Relaxed structures from a DFT study of Sc in place of Ga at the 180° domain wall on (21-30) in wurtzite GaN

They can include metastable forms and reference structures, such as a clean host or a free molecule. Learned potentials proposed many of the starting structures, and made any amorphous part.

The defect with the wall at one place (Ga107N108Sc), relaxed in r2SCAN+rVV10:
216
Lattice="10.3488 0 0 0 8.4054 0 -0.0001 2.9988 28.1843" pbc="T T T"
N 2.784 0.243 0.392
N 7.958 0.243 0.391
Ga 4.759 0.26 0.399
Ga 9.933 0.26 0.399
N 0.196 2.03 0.742
Ga 2.171 2.012 0.745
N 5.37 2.03 0.743
Ga 7.346 2.012 0.744
N 2.778 5.656 1.44
N 7.952 5.656 1.44
Ga 9.932 5.661 1.45
Ga 4.758 5.661 1.452
Ga 2.149 7.442 1.747
Ga 7.323 7.441 1.747
N 0.21 7.45 1.758
N 5.385 7.451 1.76
Ga 4.734 2.648 2.448
Ga 9.909 2.648 2.446
N 2.793 2.65 2.454
N 7.967 2.65 2.454
N 0.207 4.441 2.797
Ga 2.149 4.447 2.791
N 5.38 4.441 2.801
Ga 7.323 4.446 2.791
N 2.787 8.051 3.487
Ga 4.734 8.054 3.494
N 7.962 8.051 3.486
Ga 9.908 8.054 3.491
N 0.201 1.446 3.833
Ga 2.149 1.443 3.837
N 5.375 1.447 3.837
Ga 7.323 1.443 3.837
N 2.788 5.047 4.527
Ga 4.734 5.047 4.533
N 7.961 5.046 4.528
Ga 9.908 5.047 4.526
N 0.2 6.847 4.869
Ga 2.15 6.848 4.87
N 5.375 6.848 4.873
Ga 7.324 6.848 4.87
N 2.787 2.045 5.568
Ga 4.736 2.045 5.569
N 7.961 2.045 5.568
Ga 9.91 2.044 5.563
N 0.201 3.844 5.901
Ga 2.149 3.846 5.91
N 5.374 3.845 5.913
Ga 7.322 3.846 5.911
N 2.787 7.448 6.605
Ga 4.735 7.448 6.607
N 7.961 7.448 6.605
Ga 9.91 7.448 6.602
N 0.2 0.842 6.946
Ga 2.149 0.843 6.952
N 5.373 0.844 6.955
Ga 7.323 0.843 6.952
N 2.788 4.447 7.641
Ga 4.735 4.446 7.645
N 7.959 4.447 7.642
Ga 9.907 4.447 7.627
N 0.199 6.242 7.982
Ga 2.149 6.246 7.989
N 5.373 6.247 7.992
Ga 7.321 6.247 7.99
N 2.785 1.444 8.686
Ga 4.734 1.444 8.687
N 7.961 1.443 8.685
Ga 9.911 1.442 8.678
N 0.199 3.248 9.001
Ga 2.147 3.247 9.024
N 5.374 3.245 9.03
Ga 7.322 3.245 9.027
N 2.786 6.845 9.722
Ga 4.735 6.847 9.725
N 7.96 6.845 9.723
Ga 9.908 6.838 9.713
N 0.199 8.631 10.051
Ga 2.147 8.645 10.069
N 5.373 8.648 10.072
Ga 7.321 8.646 10.069
Ga 9.91 3.847 10.727
N 7.957 3.845 10.762
N 2.792 3.855 10.753
Ga 4.736 3.851 10.76
N 0.195 5.648 11.113
Ga 2.146 5.649 11.112
N 5.376 5.649 11.114
Ga 7.324 5.647 11.113
N 2.792 9.239 11.804
Ga 4.737 9.243 11.809
N 7.956 9.249 11.805
Ga 9.909 9.24 11.775
N 0.233 2.615 12.039
Ga 2.164 2.638 12.119
Ga 7.297 2.644 12.141
N 5.35 2.647 12.151
N 7.958 6.244 12.85
N 2.791 6.255 12.84
Ga 4.735 6.255 12.843
Ga 9.91 6.282 12.844
Ga 2.141 8.05 13.193
Ga 7.321 8.045 13.192
N 0.193 8.077 13.195
N 5.375 8.051 13.201
Ga 4.72 3.246 13.896
N 7.885 3.246 13.885
Sc 9.95 3.245 13.893
N 2.755 3.25 13.887
N 5.356 5.049 14.237
Ga 7.298 5.049 14.244
Ga 2.165 5.076 14.25
N 0.238 5.159 14.259
N 2.795 8.634 14.934
Ga 4.731 8.648 14.945
N 7.965 8.641 14.932
Ga 9.907 8.629 14.965
Ga 7.314 2.022 15.243
N 0.215 1.967 15.345
Ga 2.185 2.017 15.27
N 5.332 2.036 15.261
N 2.789 5.667 15.966
Ga 4.759 5.684 15.957
N 7.951 5.654 15.954
Ga 9.931 5.692 15.975
N 0.19 7.447 16.338
Ga 2.164 7.434 16.307
Ga 7.344 7.429 16.3
N 5.372 7.452 16.308
Ga 0.282 2.643 17.142
N 2.258 2.65 17.108
N 7.404 2.634 17.088
Ga 5.427 2.659 17.102
N 4.834 4.435 17.444
Ga 8.02 4.402 17.442
N 9.999 4.42 17.446
Ga 2.858 4.42 17.452
N 2.245 8.06 18.147
N 7.42 8.052 18.14
Ga 0.265 8.066 18.17
Ga 5.44 8.06 18.154
Ga 2.879 9.842 18.462
N 4.815 9.849 18.468
Ga 8.044 9.84 18.451
N 9.982 9.848 18.494
Ga 0.286 5.048 19.153
Ga 5.465 5.049 19.152
N 7.406 5.047 19.154
N 2.228 5.053 19.16
Ga 2.873 6.849 19.499
N 4.816 6.841 19.505
Ga 8.048 6.844 19.495
N 9.99 6.839 19.512
N 7.408 10.45 20.192
Ga 0.287 10.454 20.217
N 2.235 10.452 20.199
Ga 5.463 10.454 20.202
Ga 2.873 3.845 20.542
N 4.821 3.848 20.539
Ga 8.048 3.842 20.54
N 9.996 3.849 20.545
Ga 0.287 7.446 21.243
N 2.234 7.447 21.236
Ga 5.461 7.447 21.238
N 7.408 7.445 21.232
Ga 2.871 9.248 21.581
N 4.821 9.248 21.58
Ga 8.045 9.247 21.577
N 9.994 9.245 21.589
Ga 0.285 4.446 22.276
N 2.233 4.447 22.273
Ga 5.459 4.445 22.272
N 7.408 4.446 22.27
Ga 2.872 6.247 22.62
N 4.821 6.245 22.619
Ga 8.046 6.246 22.618
N 9.994 6.245 22.623
Ga 0.283 9.847 23.321
N 2.233 9.849 23.315
Ga 5.458 9.848 23.315
N 7.407 9.848 23.312
Ga 2.874 3.244 23.653
N 4.821 3.245 23.656
Ga 8.048 3.243 23.651
N 9.995 3.245 23.658
Ga 5.459 6.848 24.35
N 7.407 6.844 24.35
Ga 0.285 6.848 24.352
N 2.233 6.844 24.351
Ga 2.874 8.642 24.693
N 4.821 8.645 24.699
Ga 8.048 8.642 24.692
N 9.994 8.645 24.702
Ga 0.284 3.844 25.394
N 2.227 3.85 25.384
Ga 5.459 3.844 25.393
N 7.402 3.849 25.383
Ga 2.874 5.642 25.739
N 4.815 5.64 25.732
Ga 8.048 5.641 25.738
N 9.989 5.64 25.733
N 2.223 9.246 26.427
N 7.397 9.245 26.425
Ga 0.284 9.255 26.439
Ga 5.459 9.255 26.438
Ga 2.85 11.035 26.734
N 4.83 11.04 26.744
Ga 8.024 11.035 26.733
N 10.004 11.04 26.745
Ga 0.262 6.279 27.442
N 2.238 6.261 27.444
Ga 5.436 6.279 27.441
N 7.412 6.26 27.443
Ga 2.85 8.031 27.786
N 4.825 8.048 27.794
Ga 8.023 8.031 27.785
N 9.998 8.047 27.793

The defect with the wall at one place (Ga107N108Sc), relaxed in r2SCAN+rVV10:
216
Lattice="10.3488 0 0 0 8.4054 0 -0.0001 2.9988 28.1843" pbc="T T T"
N 2.783 0.243 0.392
N 7.957 0.243 0.392
Ga 4.758 0.26 0.399
Ga 9.932 0.26 0.399
N 0.195 2.03 0.741
Ga 2.171 2.012 0.744
N 5.369 2.03 0.742
Ga 7.345 2.012 0.744
N 2.778 5.657 1.44
N 7.952 5.657 1.44
Ga 4.757 5.661 1.452
Ga 9.931 5.661 1.45
Ga 2.149 7.442 1.747
Ga 7.323 7.442 1.748
N 0.21 7.451 1.758
N 5.384 7.451 1.76
Ga 4.734 2.649 2.448
Ga 9.909 2.649 2.446
N 2.793 2.651 2.453
N 7.967 2.651 2.453
N 0.207 4.441 2.797
Ga 2.149 4.447 2.791
N 5.38 4.441 2.802
Ga 7.323 4.447 2.792
N 2.788 8.051 3.487
Ga 4.734 8.054 3.494
N 7.962 8.051 3.487
Ga 9.908 8.054 3.492
N 0.201 1.446 3.832
Ga 2.149 1.443 3.836
N 5.375 1.447 3.836
Ga 7.323 1.443 3.837
N 2.788 5.047 4.527
Ga 4.735 5.047 4.533
N 7.962 5.047 4.528
Ga 9.909 5.048 4.527
N 0.201 6.848 4.869
Ga 2.151 6.849 4.87
N 5.375 6.848 4.873
Ga 7.325 6.849 4.871
N 2.788 2.046 5.567
Ga 4.737 2.045 5.568
N 7.962 2.046 5.567
Ga 9.911 2.045 5.563
N 0.202 3.845 5.901
Ga 2.15 3.847 5.91
N 5.375 3.846 5.914
Ga 7.323 3.847 5.911
N 2.788 7.449 6.605
Ga 4.737 7.449 6.607
N 7.962 7.449 6.606
Ga 9.911 7.449 6.602
N 0.201 0.843 6.946
Ga 2.15 0.844 6.951
N 5.375 0.844 6.954
Ga 7.324 0.844 6.952
N 2.789 4.447 7.641
Ga 4.737 4.447 7.645
N 7.961 4.447 7.643
Ga 9.909 4.448 7.627
N 0.201 6.243 7.983
Ga 2.15 6.246 7.989
N 5.374 6.247 7.992
Ga 7.323 6.247 7.991
N 2.787 1.446 8.685
Ga 4.736 1.445 8.686
N 7.963 1.445 8.684
Ga 9.913 1.444 8.677
N 0.2 3.249 9.002
Ga 2.149 3.248 9.025
N 5.376 3.246 9.031
Ga 7.324 3.246 9.029
N 2.788 6.846 9.723
Ga 4.737 6.847 9.726
N 7.962 6.846 9.724
Ga 9.91 6.839 9.714
N 0.201 8.633 10.049
Ga 2.149 8.645 10.067
N 5.375 8.648 10.07
Ga 7.323 8.647 10.068
Ga 9.912 3.85 10.729
N 7.959 3.846 10.764
N 2.794 3.856 10.754
Ga 4.738 3.852 10.761
Ga 2.148 5.65 11.113
Ga 7.327 5.649 11.114
N 0.197 5.65 11.114
N 5.378 5.65 11.116
N 2.795 9.239 11.8
Ga 4.739 9.243 11.805
Ga 9.911 9.241 11.772
N 7.958 9.251 11.802
N 0.235 2.616 12.04
Ga 2.168 2.638 12.123
Ga 7.302 2.645 12.148
N 5.353 2.645 12.151
N 2.792 6.256 12.843
Ga 4.739 6.253 12.848
Ga 9.914 6.28 12.849
N 7.96 6.249 12.853
N 0.196 8.081 13.192
Ga 2.145 8.055 13.191
N 5.379 8.053 13.197
Ga 7.325 8.053 13.192
N 2.752 3.241 13.892
Ga 4.723 3.246 13.891
N 7.888 3.24 13.891
Sc 9.957 3.24 13.893
Ga 7.299 5.047 14.236
Ga 2.166 5.073 14.242
N 5.351 5.051 14.243
N 0.233 5.157 14.264
N 2.797 8.638 14.929
Ga 4.737 8.64 14.938
N 7.966 8.651 14.931
Ga 9.913 8.623 14.961
Ga 2.168 2.021 15.313
N 5.358 2.037 15.282
Ga 7.301 2.036 15.291
N 0.243 1.966 15.381
N 2.802 5.647 15.988
N 7.967 5.64 15.973
Ga 4.737 5.655 15.994
Ga 9.909 5.665 16.008
N 0.186 7.435 16.327
Ga 2.165 7.434 16.293
N 5.367 7.44 16.297
Ga 7.344 7.432 16.285
N 2.794 2.665 17.008
Ga 4.762 2.678 17.001
N 7.954 2.65 16.998
Ga 9.938 2.659 17.035
Ga 2.17 4.431 17.342
N 5.376 4.447 17.347
Ga 7.349 4.426 17.34
N 0.192 4.44 17.355
N 7.411 8.04 18.131
N 2.238 8.051 18.136
Ga 5.436 8.06 18.138
Ga 0.262 8.069 18.155
Ga 2.853 9.818 18.492
N 4.83 9.832 18.487
Ga 8.013 9.81 18.493
N 9.986 9.828 18.52
Ga 0.263 5.058 19.198
N 2.242 5.055 19.182
Ga 5.439 5.058 19.191
N 7.419 5.051 19.18
Ga 2.871 6.841 19.49
N 4.81 6.847 19.5
Ga 8.046 6.837 19.49
N 9.985 6.847 19.509
Ga 0.285 10.452 20.21
N 2.227 10.454 20.201
Ga 5.458 10.451 20.195
N 7.398 10.453 20.203
Ga 2.87 3.846 20.535
N 4.813 3.84 20.543
Ga 8.045 3.844 20.535
N 9.988 3.84 20.55
N 2.232 7.449 21.23
N 7.406 7.448 21.229
Ga 0.285 7.451 21.242
Ga 5.459 7.452 21.236
Ga 2.87 9.246 21.584
N 4.818 9.249 21.582
Ga 8.044 9.245 21.584
N 9.992 9.248 21.592
Ga 0.284 4.445 22.28
N 2.232 4.445 22.272
Ga 5.458 4.444 22.276
N 7.405 4.444 22.271
Ga 2.869 6.246 22.614
N 4.819 6.245 22.615
Ga 8.042 6.245 22.614
N 9.992 6.245 22.619
Ga 0.281 9.848 23.322
N 2.231 9.849 23.316
Ga 5.455 9.848 23.316
N 7.405 9.849 23.315
Ga 2.872 3.245 23.653
N 4.819 3.245 23.657
Ga 8.046 3.245 23.653
N 9.993 3.245 23.66
Ga 0.283 6.848 24.35
N 2.231 6.844 24.348
Ga 5.457 6.847 24.347
N 7.405 6.843 24.348
Ga 2.872 8.642 24.693
N 4.819 8.645 24.699
Ga 8.046 8.641 24.693
N 9.993 8.644 24.703
Ga 0.283 3.845 25.395
Ga 5.457 3.844 25.393
N 7.4 3.85 25.384
N 2.226 3.85 25.384
Ga 2.872 5.642 25.737
N 4.814 5.641 25.73
Ga 8.046 5.642 25.737
N 9.988 5.64 25.732
N 2.222 9.246 26.426
N 7.396 9.245 26.426
Ga 0.283 9.254 26.44
Ga 5.457 9.254 26.438
Ga 2.849 11.035 26.734
N 4.829 11.04 26.744
Ga 8.023 11.035 26.734
N 10.003 11.04 26.745
Ga 0.261 6.279 27.441
N 2.237 6.261 27.442
Ga 5.435 6.279 27.44
N 7.411 6.261 27.442
Ga 2.849 8.031 27.786
N 4.824 8.048 27.794
Ga 8.022 8.031 27.786
N 9.997 8.047 27.793
